Relaxed structures from a DFT study of the etch step (*O)HfF3 + HCl(g) → *OH + HfClF3(g) (HCl breaking the last Hf-O back bond; once the site has reacted with 2 HF; Hf in place of the reacting Si atom; the site also has a dative bond to *OH) on α-cristobalite SiO2(101) with 4.9 single silanols per nm²

They can include metastable forms, forms that only their symmetry keeps from distorting, and reference structures, such as a clean host or a free molecule. Many lattices were held, and may come from another functional. Learned potentials proposed many of the starting structures, and made any amorphous part.

A slab (3 F, 17 H, 1 Hf, 63 O and 31 Si atoms), relaxed in r2SCAN+rVV10 with the first 40 atoms held:
115
Lattice="12.8567 0 0 -2.0524 12.6918 0 0 0 22.5" pbc="T T F"
H 7.08 2.814 6
H 3.353 5.987 6
H -0.375 9.16 6
H 8.755 12.333 6
H 1.73 0.184 6.474
H 10.859 3.357 6.474
H 7.132 6.53 6.474
H 3.405 9.703 6.474
O 5.86 1.102 7.332
O 2.133 4.275 7.332
O 11.262 7.448 7.332
O 7.535 10.621 7.332
Si 6.589 2.542 7.355
Si 2.862 5.715 7.355
Si -0.866 8.888 7.355
Si 8.264 12.061 7.355
Si 2.254 0.295 7.843
O 9.267 0.518 7.774
Si 11.383 3.467 7.843
O 5.539 3.691 7.774
Si 7.656 6.64 7.843
O 1.812 6.864 7.774
Si 3.929 9.813 7.843
O 10.941 10.037 7.774
O 0 2.816 7.898
O 9.129 5.989 7.898
O 5.402 9.162 7.898
O 1.675 12.335 7.898
Si 5.232 0.017 8.345
O 2.383 1.84 8.29
Si 1.505 3.19 8.345
O 11.512 5.013 8.29
Si 10.634 6.363 8.345
O 7.785 8.186 8.29
Si 6.907 9.536 8.345
O 4.058 11.358 8.29
O 7.806 2.577 8.414
O 4.078 5.75 8.414
O 0.351 8.923 8.414
O 9.481 12.096 8.414
Si 9.108 1.721 8.846
Si 5.376 4.889 8.847
Si 1.651 8.057 8.845
O 10.408 2.676 8.863
O 6.676 5.851 8.864
O 2.948 9.025 8.868
Si 10.782 11.239 8.85
O -0.773 12.193 8.864
O 5.274 0.655 9.827
O 1.561 3.866 9.808
O 10.661 7.031 9.814
O 6.831 10.166 9.85
O 8.955 1.117 10.341
O 5.185 4.257 10.317
O 1.476 7.4 10.31
O 10.591 10.67 10.351
O 1.637 11.726 11.117
Si 4.507 0.45 11.232
O 0.155 2.205 11.224
Si 0.914 3.635 11.261
O 9.136 5.481 11.254
Si 9.997 6.846 11.273
Si 6.253 9.904 11.341
O 5.452 8.512 11.389
O 3.482 1.676 11.491
H 5.404 11.98 11.522
O -0.117 4.831 11.591
O 9.044 8.103 11.602
Si 9.526 1.465 11.823
Si 5.724 4.446 11.832
Si 1.969 7.645 11.831
O 5.173 11.082 11.819
Si 11.084 10.901 11.875
O 9.687 3.055 12.027
O 7.203 3.831 12.013
O 10.969 0.8 12.109
O 3.423 7.025 12.129
O 2.081 9.247 12.052
O -0.326 10.206 12.118
O 5.831 6.015 12.175
Si 1.226 10.595 12.182
O -1.561 12.466 12.208
Si 8.714 4.321 12.307
O 5.548 0.386 12.445
Si 12.522 1.156 12.357
O 2.065 3.665 12.4
O 11.171 6.803 12.382
Si 4.981 7.353 12.436
O 7.451 9.99 12.407
Si 3.367 2.749 12.712
Si -0.367 5.944 12.745
O 8.434 0.789 12.808
O 4.695 3.664 12.805
O 0.898 6.959 12.827
Si 8.794 9.172 12.802
O 10.035 10.208 12.876
O 1.687 11.278 13.63
H 8.721 0.411 13.653
O -0.1 1.807 13.83
O 8.829 4.837 13.834
Hf 4.042 11.877 13.905
O 5.322 7.779 13.956
O 3.032 2.018 14.124
H 0.806 1.759 14.174
H 9.699 5.076 14.175
O -0.689 5.228 14.165
O 8.644 8.477 14.246
H -0.331 4.347 14.318
H 4.848 8.556 14.299
F 3.889 9.976 14.309
H 7.804 8.045 14.443
H 1.437 10.794 14.427
H 3.713 1.491 14.566
F 5.751 12.047 14.777
F 5.175 0.149 15.285

A slab (3 F, 17 H, 1 Hf, 63 O and 31 Si atoms), relaxed in r2SCAN+rVV10 with the first 40 atoms held:
115
Lattice="12.8567 0 0 -2.0524 12.6918 0 0 0 25" pbc="T T F"
H 7.08 2.814 6
H 3.353 5.987 6
H -0.375 9.16 6
H 8.755 12.333 6
H 1.73 0.184 6.474
H 10.859 3.357 6.474
H 7.132 6.53 6.474
H 3.405 9.703 6.474
O 5.86 1.102 7.332
O 2.133 4.275 7.332
O 11.262 7.448 7.332
O 7.535 10.621 7.332
Si 6.589 2.542 7.355
Si 2.862 5.715 7.355
Si -0.866 8.888 7.355
Si 8.264 12.061 7.355
Si 2.254 0.295 7.843
O 9.267 0.518 7.774
Si 11.383 3.467 7.843
O 5.539 3.691 7.774
Si 7.656 6.64 7.843
O 1.812 6.864 7.774
Si 3.929 9.813 7.843
O 10.941 10.037 7.774
O 0 2.816 7.898
O 9.129 5.989 7.898
O 5.402 9.162 7.898
O 1.675 12.335 7.898
Si 5.232 0.017 8.345
O 2.383 1.84 8.29
Si 1.505 3.19 8.345
O 11.512 5.013 8.29
Si 10.634 6.363 8.345
O 7.785 8.186 8.29
Si 6.907 9.536 8.345
O 4.058 11.358 8.29
O 7.806 2.577 8.414
O 4.078 5.75 8.414
O 0.351 8.923 8.414
O 9.481 12.096 8.414
Si 9.108 1.721 8.847
Si 5.376 4.889 8.847
Si 1.652 8.058 8.845
Si 10.782 11.239 8.85
O 10.408 2.676 8.863
O 6.675 5.852 8.864
O 2.948 9.025 8.868
O -0.773 12.193 8.864
O 5.275 0.657 9.826
O 1.561 3.865 9.808
O 10.661 7.033 9.813
O 6.831 10.166 9.851
O 8.955 1.114 10.341
O 5.183 4.258 10.317
O 1.475 7.401 10.31
O 10.593 10.667 10.35
O 1.641 11.726 11.116
Si 4.51 0.451 11.232
O 0.157 2.206 11.226
O 9.139 5.479 11.249
Si 0.916 3.635 11.263
Si 9.998 6.845 11.271
Si 6.258 9.903 11.343
O 5.457 8.511 11.393
O 3.484 1.675 11.493
H 5.393 11.976 11.507
O -0.113 4.832 11.593
O 9.042 8.1 11.605
Si 9.527 1.463 11.822
Si 5.725 4.445 11.831
Si 1.971 7.646 11.83
O 5.176 11.08 11.821
Si 11.088 10.899 11.874
O 9.689 3.053 12.023
O 7.204 3.83 12.008
O 10.97 0.798 12.108
O 3.425 7.024 12.125
O 2.087 9.248 12.051
O -0.321 10.206 12.119
O 5.832 6.013 12.178
Si 1.231 10.596 12.183
O -1.559 12.464 12.203
Si 8.716 4.32 12.301
O 5.555 0.388 12.442
Si 12.523 1.153 12.357
O 2.068 3.664 12.402
O 11.172 6.804 12.38
Si 4.982 7.352 12.437
O 7.455 9.99 12.409
Si 3.369 2.748 12.714
Si -0.365 5.947 12.744
O 8.437 0.791 12.812
O 4.698 3.663 12.805
O 0.899 6.962 12.826
Si 8.797 9.17 12.804
O 10.04 10.205 12.875
O 1.694 11.281 13.629
H 8.73 0.414 13.655
O -0.098 1.799 13.831
O 8.83 4.837 13.828
Hf 4.055 11.881 13.903
O 5.317 7.778 13.958
O 3.035 2.017 14.126
H 0.808 1.751 14.174
H 9.701 5.073 14.171
O -0.692 5.235 14.166
H -0.316 4.364 14.334
O 8.649 8.479 14.25
H 4.845 8.557 14.298
F 3.896 9.982 14.311
H 7.81 8.043 14.446
H 1.447 10.798 14.427
H 3.718 1.49 14.566
F 5.761 12.047 14.782
F 5.184 0.152 15.282

A slab (1 Cl, 3 F, 18 H, 1 Hf, 63 O and 31 Si atoms), relaxed in r2SCAN+rVV10 with the first 40 atoms held:
117
Lattice="12.8567 0 0 -2.0524 12.6918 0 0 0 25" pbc="T T F"
H 7.08 2.814 6
H 3.353 5.987 6
H -0.375 9.16 6
H 8.755 12.333 6
H 1.73 0.184 6.474
H 10.859 3.357 6.474
H 7.132 6.53 6.474
H 3.405 9.703 6.474
O 5.86 1.102 7.332
O 2.133 4.275 7.332
O 11.262 7.448 7.332
O 7.535 10.621 7.332
Si 6.589 2.542 7.355
Si 2.862 5.715 7.355
Si -0.866 8.888 7.355
Si 8.264 12.061 7.355
Si 2.254 0.295 7.843
O 9.267 0.518 7.774
Si 11.383 3.467 7.843
O 5.539 3.691 7.774
Si 7.656 6.64 7.843
O 1.812 6.864 7.774
Si 3.929 9.813 7.843
O 10.941 10.037 7.774
O 0 2.816 7.898
O 9.129 5.989 7.898
O 5.402 9.162 7.898
O 1.675 12.335 7.898
Si 5.232 0.017 8.345
O 2.383 1.84 8.29
Si 1.505 3.19 8.345
O 11.512 5.013 8.29
Si 10.634 6.363 8.345
O 7.785 8.186 8.29
Si 6.907 9.536 8.345
O 4.058 11.358 8.29
O 7.806 2.577 8.414
O 4.078 5.75 8.414
O 0.351 8.923 8.414
O 9.481 12.096 8.414
Si 9.108 1.72 8.844
Si 5.38 4.891 8.841
Si 1.653 8.057 8.847
O 10.407 2.676 8.862
O 6.675 5.854 8.863
O 2.947 9.026 8.867
Si 10.781 11.239 8.852
O -0.774 12.194 8.862
O 5.265 0.64 9.843
O 1.547 3.882 9.799
O 10.642 7.027 9.815
O 6.841 10.181 9.838
O 8.95 1.11 10.335
O 5.225 4.237 10.308
O 1.493 7.39 10.309
O 10.588 10.679 10.354
O 1.577 11.772 11.14
O 0.115 2.244 11.214
Si 0.874 3.672 11.243
Si 4.485 0.473 11.253
O 9.05 5.555 11.285
Si 9.958 6.895 11.27
Si 6.222 9.977 11.322
O 5.4 8.594 11.39
H 5.396 12.07 11.432
O 3.488 1.735 11.483
O -0.154 4.873 11.56
O 9.035 8.179 11.571
O 5.161 11.178 11.735
Si 9.509 1.505 11.811
Si 5.706 4.503 11.826
Si 1.951 7.676 11.836
O 9.657 3.107 11.934
Si 11.056 10.935 11.884
O 2.028 9.279 12.017
O 10.944 0.843 12.127
O 7.167 3.872 12.149
O 5.816 6.082 12.084
O 3.408 7.083 12.184
O -0.366 10.236 12.161
Si 1.187 10.628 12.202
O -1.586 12.505 12.19
Si 8.711 4.362 12.324
Si 12.5 1.193 12.355
O 2.024 3.708 12.382
O 11.131 6.833 12.38
Si 4.977 7.414 12.424
O 7.412 10.044 12.399
O 5.489 0.407 12.501
Si 3.337 2.814 12.692
Si -0.402 5.977 12.726
O 8.408 0.905 12.825
O 4.647 3.76 12.795
O 0.868 6.983 12.817
Si 8.753 9.225 12.787
O 9.988 10.268 12.884
H 8.679 0.409 13.616
O 1.666 11.298 13.642
O -0.108 1.846 13.824
H 6.77 2.697 13.917
O 8.906 4.806 13.862
O 5.402 7.77 13.945
F 3.968 9.953 14.028
Hf 4.026 11.89 13.959
O 3.006 2.101 14.115
O -0.735 5.244 14.138
H 0.795 1.787 14.172
H 9.792 5.033 14.175
O 8.59 8.493 14.211
H -0.321 4.393 14.318
H 4.968 8.565 14.295
H 7.732 8.088 14.393
H 1.398 10.876 14.467
H 3.735 1.744 14.637
F 5.823 11.945 14.667
Cl 6.461 2.134 15.038
F 3.099 12.246 15.594

A slab (1 Cl, 3 F, 18 H, 1 Hf, 63 O and 31 Si atoms), relaxed in r2SCAN+rVV10 with the first 40 atoms held:
117
Lattice="12.8567 0 0 -2.0524 12.6918 0 0 0 25" pbc="T T F"
H 7.08 2.814 6
H 3.353 5.987 6
H -0.375 9.16 6
H 8.755 12.333 6
H 1.73 0.184 6.474
H 10.859 3.357 6.474
H 7.132 6.53 6.474
H 3.405 9.703 6.474
O 5.86 1.102 7.332
O 2.133 4.275 7.332
O 11.262 7.448 7.332
O 7.535 10.621 7.332
Si 6.589 2.542 7.355
Si 2.862 5.715 7.355
Si -0.866 8.888 7.355
Si 8.264 12.061 7.355
Si 2.254 0.295 7.843
O 9.267 0.518 7.774
Si 11.383 3.467 7.843
O 5.539 3.691 7.774
Si 7.656 6.64 7.843
O 1.812 6.864 7.774
Si 3.929 9.813 7.843
O 10.941 10.037 7.774
O 0 2.816 7.898
O 9.129 5.989 7.898
O 5.402 9.162 7.898
O 1.675 12.335 7.898
Si 5.232 0.017 8.345
O 2.383 1.84 8.29
Si 1.505 3.19 8.345
O 11.512 5.013 8.29
Si 10.634 6.363 8.345
O 7.785 8.186 8.29
Si 6.907 9.536 8.345
O 4.058 11.358 8.29
O 7.806 2.577 8.414
O 4.078 5.75 8.414
O 0.351 8.923 8.414
O 9.481 12.096 8.414
Si 9.11 1.723 8.84
O 10.409 2.673 8.864
Si 5.376 4.891 8.851
O 6.678 5.844 8.861
Si 1.65 8.061 8.852
O 2.945 9.028 8.863
Si 10.781 11.238 8.855
O -0.77 12.192 8.862
O 1.498 3.89 9.787
O 10.614 7.044 9.81
O 6.985 10.137 9.827
O 5.266 0.614 9.877
O 8.922 1.106 10.332
O 5.172 4.276 10.329
O 1.461 7.457 10.337
O 10.609 10.695 10.366
H 5.58 12.093 10.733
O -0.05 2.324 11.21
Si 0.771 3.721 11.207
Si 6.176 10.058 11.229
O 5.209 11.359 11.243
Si 4.533 0.495 11.312
O 8.964 5.657 11.301
Si 9.897 6.976 11.258
O 5.307 8.696 11.31
O 1.619 11.82 11.343
O -0.234 4.946 11.496
O 8.994 8.282 11.529
O 3.587 1.769 11.584
Si 9.375 1.592 11.825
O 9.534 3.19 11.856
Si 5.623 4.597 11.856
Si 1.874 7.717 11.883
Si 10.964 11.027 11.912
O 7.081 3.978 12.15
O 5.73 6.185 12.073
O 3.347 7.174 12.209
O 1.882 9.309 12.165
O -1.744 12.611 12.17
O 10.782 0.951 12.276
O 1.948 3.748 12.307
Si 8.62 4.449 12.323
O -0.449 10.399 12.305
Si 12.359 1.299 12.39
O 11.071 6.911 12.371
Si 4.916 7.54 12.385
O 7.279 10.098 12.407
Si 1.119 10.688 12.367
H 6.536 0.725 12.488
O 5.596 0.393 12.601
Si 3.262 2.907 12.719
Si -0.49 6.007 12.701
O 8.162 1.076 12.779
O 4.545 3.883 12.834
O 0.804 6.973 12.836
Si 8.646 9.299 12.758
O 9.862 10.367 12.873
F 4.137 10.311 13.534
H 8.331 0.577 13.6
O -0.165 1.971 13.831
O 8.885 4.845 13.861
O 5.357 7.956 13.888
O 1.543 11.345 13.859
H 0.769 1.964 14.108
O 2.791 2.223 14.107
H 9.786 5.062 14.14
O 12 5.225 14.077
H -0.467 4.357 14.241
O 8.508 8.53 14.165
H 5.004 8.82 14.151
H 7.644 8.144 14.358
H 1.114 10.957 14.635
Hf 3.672 11.902 14.568
H 3.471 1.888 14.727
F 5.546 12.261 14.819
Cl 5.107 1.256 15.73
F 3.11 10.828 16.03

A slab (1 Cl, 3 F, 18 H, 1 Hf, 63 O and 31 Si atoms), relaxed in r2SCAN+rVV10 with the first 40 atoms held:
117
Lattice="12.8567 0 0 -2.0524 12.6918 0 0 0 25" pbc="T T F"
H 7.08 2.814 6
H 3.353 5.987 6
H -0.375 9.16 6
H 8.755 12.333 6
H 1.73 0.184 6.474
H 10.859 3.357 6.474
H 7.132 6.53 6.474
H 3.405 9.703 6.474
O 5.86 1.102 7.332
O 2.133 4.275 7.332
O 11.262 7.448 7.332
O 7.535 10.621 7.332
Si 6.589 2.542 7.355
Si 2.862 5.715 7.355
Si -0.866 8.888 7.355
Si 8.264 12.061 7.355
Si 2.254 0.295 7.843
O 9.267 0.518 7.774
Si 11.383 3.467 7.843
O 5.539 3.691 7.774
Si 7.656 6.64 7.843
O 1.812 6.864 7.774
Si 3.929 9.813 7.843
O 10.941 10.037 7.774
O 0 2.816 7.898
O 9.129 5.989 7.898
O 5.402 9.162 7.898
O 1.675 12.335 7.898
Si 5.232 0.017 8.345
O 2.383 1.84 8.29
Si 1.505 3.19 8.345
O 11.512 5.013 8.29
Si 10.634 6.363 8.345
O 7.785 8.186 8.29
Si 6.907 9.536 8.345
O 4.058 11.358 8.29
O 7.806 2.577 8.414
O 4.078 5.75 8.414
O 0.351 8.923 8.414
O 9.481 12.096 8.414
Si 9.103 1.718 8.847
Si 5.376 4.892 8.844
Si 10.778 11.236 8.848
O 10.409 2.666 8.872
O 6.677 5.85 8.864
Si 1.65 8.063 8.858
O 2.954 9.023 8.863
O -0.773 12.189 8.865
O 5.287 0.623 9.834
O 1.576 3.88 9.803
O 10.669 7.055 9.8
O 6.91 10.173 9.836
O 5.198 4.266 10.322
O 1.479 7.474 10.35
O 10.523 10.665 10.331
O 8.911 1.11 10.358
H 5.444 11.991 10.959
O 0.273 2.184 11.239
O 9.206 5.465 11.228
Si 4.658 0.474 11.322
Si 0.98 3.638 11.277
Si 10.034 6.854 11.267
Si 6.35 9.964 11.335
O 5.479 8.618 11.421
O 1.876 11.722 11.419
O 3.583 1.676 11.544
O -0.085 4.794 11.633
O 9.046 8.074 11.63
O 5.415 11.312 11.651
Si 9.598 1.463 11.785
Si 5.767 4.509 11.814
O -0.253 10.166 11.843
Si -1.707 10.85 11.814
Si 2 7.686 11.876
O 11.043 0.795 11.969
O 9.705 3.04 12.035
O 7.242 3.886 12.019
O 5.87 6.08 12.133
O 3.47 7.046 12.07
O 2.124 9.249 12.241
O -1.505 12.415 12.165
Si 12.595 1.103 12.316
Si 8.767 4.341 12.304
O 5.837 0.65 12.386
O 2.158 3.696 12.39
O 11.226 6.817 12.353
Si 5.005 7.415 12.421
O 7.525 10.025 12.425
Si 1.217 10.585 12.38
Si 3.441 2.77 12.731
O 4.779 3.708 12.835
Si -0.332 5.946 12.753
O 0.961 6.909 12.845
Si 8.858 9.171 12.82
O 10.138 10.155 12.862
O 8.658 0.757 12.955
Hf 4.798 12.254 13.716
H 9.114 0.693 13.816
O -0.128 1.711 13.817
O 8.912 4.867 13.82
F 4.588 10.33 13.845
O 1.054 11.09 13.896
O 5.319 7.793 13.959
O 3.136 2.078 14.166
H 5.995 2.95 14.154
H 9.792 5.079 14.161
O -0.735 5.265 14.173
H 5.016 8.675 14.229
H 0.723 1.58 14.256
O 8.693 8.503 14.274
H 1.818 11.437 14.387
H 3.764 1.436 14.524
H -0.259 4.479 14.456
H 7.86 8.058 14.47
F 3.208 12.357 14.854
Cl 6.717 2.339 15.042
F 6.14 12.387 15.122

A slab (1 Cl, 3 F, 18 H, 1 Hf, 63 O and 31 Si atoms), relaxed in r2SCAN+rVV10 with the first 40 atoms held:
117
Lattice="12.8567 0 0 -2.0524 12.6918 0 0 0 25" pbc="T T F"
H 7.08 2.814 6
H 3.353 5.987 6
H -0.375 9.16 6
H 8.755 12.333 6
H 1.73 0.184 6.474
H 10.859 3.357 6.474
H 7.132 6.53 6.474
H 3.405 9.703 6.474
O 5.86 1.102 7.332
O 2.133 4.275 7.332
O 11.262 7.448 7.332
O 7.535 10.621 7.332
Si 6.589 2.542 7.355
Si 2.862 5.715 7.355
Si -0.866 8.888 7.355
Si 8.264 12.061 7.355
Si 2.254 0.295 7.843
O 9.267 0.518 7.774
Si 11.383 3.467 7.843
O 5.539 3.691 7.774
Si 7.656 6.64 7.843
O 1.812 6.864 7.774
Si 3.929 9.813 7.843
O 10.941 10.037 7.774
O 0 2.816 7.898
O 9.129 5.989 7.898
O 5.402 9.162 7.898
O 1.675 12.335 7.898
Si 5.232 0.017 8.345
O 2.383 1.84 8.29
Si 1.505 3.19 8.345
O 11.512 5.013 8.29
Si 10.634 6.363 8.345
O 7.785 8.186 8.29
Si 6.907 9.536 8.345
O 4.058 11.358 8.29
O 7.806 2.577 8.414
O 4.078 5.75 8.414
O 0.351 8.923 8.414
O 9.481 12.096 8.414
Si 9.098 1.717 8.84
Si 5.377 4.892 8.848
Si 10.777 11.235 8.848
O 10.407 2.663 8.875
O 6.678 5.853 8.863
Si 1.652 8.063 8.857
O 2.953 9.029 8.863
O -0.774 12.189 8.865
O 5.292 0.617 9.84
O 1.554 3.872 9.806
O 10.671 7.042 9.806
O 6.913 10.192 9.824
O 8.876 1.094 10.339
O 5.217 4.274 10.328
O 10.533 10.651 10.329
O 1.509 7.479 10.353
H 5.278 11.842 10.928
Si 4.692 0.476 11.343
O 0.371 2.175 11.344
Si 1.022 3.653 11.314
O 9.33 5.403 11.293
Si 10.108 6.821 11.3
Si 6.437 9.948 11.342
O 5.607 8.584 11.451
O 1.942 11.714 11.458
O 3.637 1.669 11.616
O 11.108 0.709 11.716
Si 9.666 1.393 11.714
O -0.049 4.796 11.687
O 9.08 8.005 11.683
O 5.445 11.26 11.686
Si 5.819 4.475 11.819
O -0.184 10.136 11.753
Si -1.643 10.815 11.791
O 7.298 3.823 11.946
Si 2.083 7.676 11.862
O 3.563 7.042 12.006
O 9.75 2.95 12.067
O 5.963 6.045 12.16
O 2.214 9.245 12.236
O -1.45 12.378 12.16
Si 12.594 1.036 12.288
Si 8.813 4.262 12.3
O 11.327 6.844 12.349
O 5.924 0.615 12.371
O 2.24 3.748 12.369
Si 5.089 7.377 12.424
O 7.658 10.065 12.366
Si 1.256 10.55 12.364
Si 3.493 2.812 12.768
O 4.835 3.714 12.843
Si -0.243 5.969 12.805
Si 8.935 9.155 12.824
O 1.074 6.902 12.853
O 10.251 10.086 12.863
O 8.819 0.664 12.965
Hf 4.921 12.281 13.673
H 9.162 0.971 13.822
O 12.408 1.528 13.818
O 9.014 4.801 13.814
O 1.014 11.009 13.884
O 5.342 7.769 13.969
F 5.367 10.44 14.134
O 3.136 2.163 14.209
H 5.2 8.697 14.219
H 0.329 1.75 14.34
O -0.488 5.357 14.278
O 8.702 8.561 14.302
H 1.763 11.368 14.384
H 8.422 4.467 14.506
H 11.451 5.186 14.518
H 7.863 8.12 14.476
H 3.798 1.631 14.66
F 3.289 12.116 14.723
F 7.706 0.651 15.161
H 7.228 2.243 15.666
Cl 6.817 3.472 15.804

A slab (1 Cl, 3 F, 18 H, 1 Hf, 63 O and 31 Si atoms), relaxed in r2SCAN+rVV10 with the first 40 atoms held:
117
Lattice="12.8567 0 0 -2.0524 12.6918 0 0 0 25" pbc="T T F"
H 7.08 2.814 6
H 3.353 5.987 6
H -0.375 9.16 6
H 8.755 12.333 6
H 1.73 0.184 6.474
H 10.859 3.357 6.474
H 7.132 6.53 6.474
H 3.405 9.703 6.474
O 5.86 1.102 7.332
O 2.133 4.275 7.332
O 11.262 7.448 7.332
O 7.535 10.621 7.332
Si 6.589 2.542 7.355
Si 2.862 5.715 7.355
Si -0.866 8.888 7.355
Si 8.264 12.061 7.355
Si 2.254 0.295 7.843
O 9.267 0.518 7.774
Si 11.383 3.467 7.843
O 5.539 3.691 7.774
Si 7.656 6.64 7.843
O 1.812 6.864 7.774
Si 3.929 9.813 7.843
O 10.941 10.037 7.774
O 0 2.816 7.898
O 9.129 5.989 7.898
O 5.402 9.162 7.898
O 1.675 12.335 7.898
Si 5.232 0.017 8.345
O 2.383 1.84 8.29
Si 1.505 3.19 8.345
O 11.512 5.013 8.29
Si 10.634 6.363 8.345
O 7.785 8.186 8.29
Si 6.907 9.536 8.345
O 4.058 11.358 8.29
O 7.806 2.577 8.414
O 4.078 5.75 8.414
O 0.351 8.923 8.414
O 9.481 12.096 8.414
Si 9.109 1.722 8.839
Si 5.375 4.891 8.84
Si 1.652 8.058 8.842
Si 10.78 11.238 8.849
O 10.408 2.68 8.864
O 6.678 5.847 8.868
O 2.948 9.025 8.868
O -0.774 12.191 8.864
O 5.301 0.646 9.835
O 1.543 3.851 9.819
O 10.667 7.024 9.816
O 6.837 10.169 9.848
O 8.956 1.114 10.322
O 5.162 4.26 10.312
O 1.489 7.389 10.302
O 10.58 10.649 10.339
O 1.67 11.699 11.093
Si 4.554 0.409 11.244
O 0.279 2.178 11.348
Si 0.986 3.632 11.316
O 9.293 5.377 11.287
Si 10.074 6.793 11.3
O 5.549 8.459 11.369
Si 6.302 9.881 11.352
O 3.542 1.643 11.513
O -0.044 4.812 11.694
O 9.059 7.99 11.667
Si 9.58 1.36 11.792
Si 5.788 4.417 11.788
Si 2.046 7.632 11.8
Si -1.73 10.838 11.849
O 7.264 3.779 11.891
O 5.221 11.015 11.905
H 5.615 11.921 11.887
O 11.041 0.705 11.967
O 3.502 6.991 12.049
O 2.179 9.237 12.004
O -0.281 10.117 12.014
O 9.705 2.928 12.143
Si 1.256 10.542 12.125
O 5.901 5.966 12.198
O -1.494 12.393 12.207
Si 8.767 4.237 12.297
Si 12.56 1.069 12.376
O 2.209 3.7 12.381
O 11.273 6.807 12.373
Si 5.047 7.317 12.411
O 7.539 9.969 12.374
O 5.55 0.311 12.499
O 8.511 0.573 12.721
Si 3.444 2.721 12.724
O 4.831 3.587 12.819
Si -0.267 5.976 12.81
O 1.01 6.974 12.839
Si 8.844 9.119 12.817
O 10.116 10.118 12.87
H 8.703 0.302 13.631
O 1.645 11.207 13.605
O 8.879 4.85 13.795
O 12.595 1.604 13.901
O 5.341 7.75 13.939
Hf 3.933 11.783 13.983
O 3.117 2.038 14.153
H 0.591 1.827 14.293
H 5.931 3.101 14.263
O -0.437 5.379 14.299
H 4.829 8.501 14.286
O 8.655 8.499 14.292
F 3.837 9.881 14.401
H 1.318 10.743 14.386
H 8.394 4.378 14.486
H 11.54 5.076 14.545
H 7.812 8.069 14.477
H 3.734 1.425 14.578
F 5.651 12.063 14.802
Cl 6.766 2.751 15.198
F 2.96 12.688 15.364

A slab (1 Cl, 3 F, 18 H, 1 Hf, 63 O and 31 Si atoms), relaxed in r2SCAN+rVV10 with the first 40 atoms held:
117
Lattice="12.8567 0 0 -2.0524 12.6918 0 0 0 25" pbc="T T F"
H 7.08 2.814 6
H 3.353 5.987 6
H -0.375 9.16 6
H 8.755 12.333 6
H 1.73 0.184 6.474
H 10.859 3.357 6.474
H 7.132 6.53 6.474
H 3.405 9.703 6.474
O 5.86 1.102 7.332
O 2.133 4.275 7.332
O 11.262 7.448 7.332
O 7.535 10.621 7.332
Si 6.589 2.542 7.355
Si 2.862 5.715 7.355
Si -0.866 8.888 7.355
Si 8.264 12.061 7.355
Si 2.254 0.295 7.843
O 9.267 0.518 7.774
Si 11.383 3.467 7.843
O 5.539 3.691 7.774
Si 7.656 6.64 7.843
O 1.812 6.864 7.774
Si 3.929 9.813 7.843
O 10.941 10.037 7.774
O 0 2.816 7.898
O 9.129 5.989 7.898
O 5.402 9.162 7.898
O 1.675 12.335 7.898
Si 5.232 0.017 8.345
O 2.383 1.84 8.29
Si 1.505 3.19 8.345
O 11.512 5.013 8.29
Si 10.634 6.363 8.345
O 7.785 8.186 8.29
Si 6.907 9.536 8.345
O 4.058 11.358 8.29
O 7.806 2.577 8.414
O 4.078 5.75 8.414
O 0.351 8.923 8.414
O 9.481 12.096 8.414
Si 9.111 1.723 8.841
Si 5.376 4.89 8.846
Si 1.652 8.057 8.845
Si 10.78 11.239 8.849
O 10.407 2.684 8.862
O 6.678 5.849 8.865
O 2.948 9.025 8.869
O -0.773 12.191 8.865
O 5.269 0.642 9.838
O 1.559 3.863 9.809
O 10.66 7.022 9.818
O 6.828 10.166 9.848
O 8.983 1.112 10.328
O 5.176 4.264 10.316
O 1.475 7.396 10.309
O 10.574 10.663 10.345
O 1.628 11.706 11.117
Si 4.508 0.426 11.245
O 0.183 2.178 11.225
Si 0.922 3.618 11.265
O 9.177 5.447 11.28
Si 10.012 6.831 11.282
Si 6.245 9.906 11.341
O 5.46 8.5 11.366
O 3.49 1.66 11.506
O -0.12 4.803 11.603
O 9.04 8.067 11.62
Si 9.546 1.418 11.814
Si 5.72 4.445 11.829
Si 1.98 7.63 11.828
H 5.554 11.971 11.814
Si 11.081 10.871 11.867
O 5.176 11.064 11.855
O 7.2 3.818 11.99
O 10.996 0.778 12.106
O 9.678 3.005 12.079
O 3.436 7.012 12.116
O 2.088 9.231 12.058
O -0.334 10.155 12.079
O 5.845 6.01 12.187
Si 1.21 10.567 12.168
O -1.542 12.431 12.212
Si 8.711 4.281 12.295
Si 12.549 1.127 12.359
O 2.075 3.656 12.401
O 11.19 6.799 12.386
Si 4.991 7.353 12.424
O 7.463 9.983 12.389
O 5.511 0.341 12.493
O 8.443 0.675 12.731
Si 3.375 2.741 12.72
Si -0.356 5.928 12.749
O 4.699 3.662 12.804
O 0.917 6.931 12.825
Si 8.786 9.154 12.804
O 10.042 10.173 12.876
O 1.62 11.247 13.636
H 8.619 0.421 13.65
O -0.073 1.776 13.832
O 8.785 4.782 13.847
O 5.324 7.803 13.941
Hf 3.922 11.84 13.983
O 3.034 2.026 14.138
H 0.835 1.738 14.172
H 9.645 5.052 14.198
O -0.7 5.224 14.172
O 8.605 8.467 14.251
H 4.818 8.56 14.285
H -0.305 4.366 14.36
F 3.808 9.932 14.371
H 1.322 10.773 14.423
H 7.726 8.123 14.456
H 3.718 1.531 14.611
F 5.666 12.042 14.767
H 7.782 3.574 14.883
F 5.047 0.067 15.384
Cl 7.097 2.61 15.422
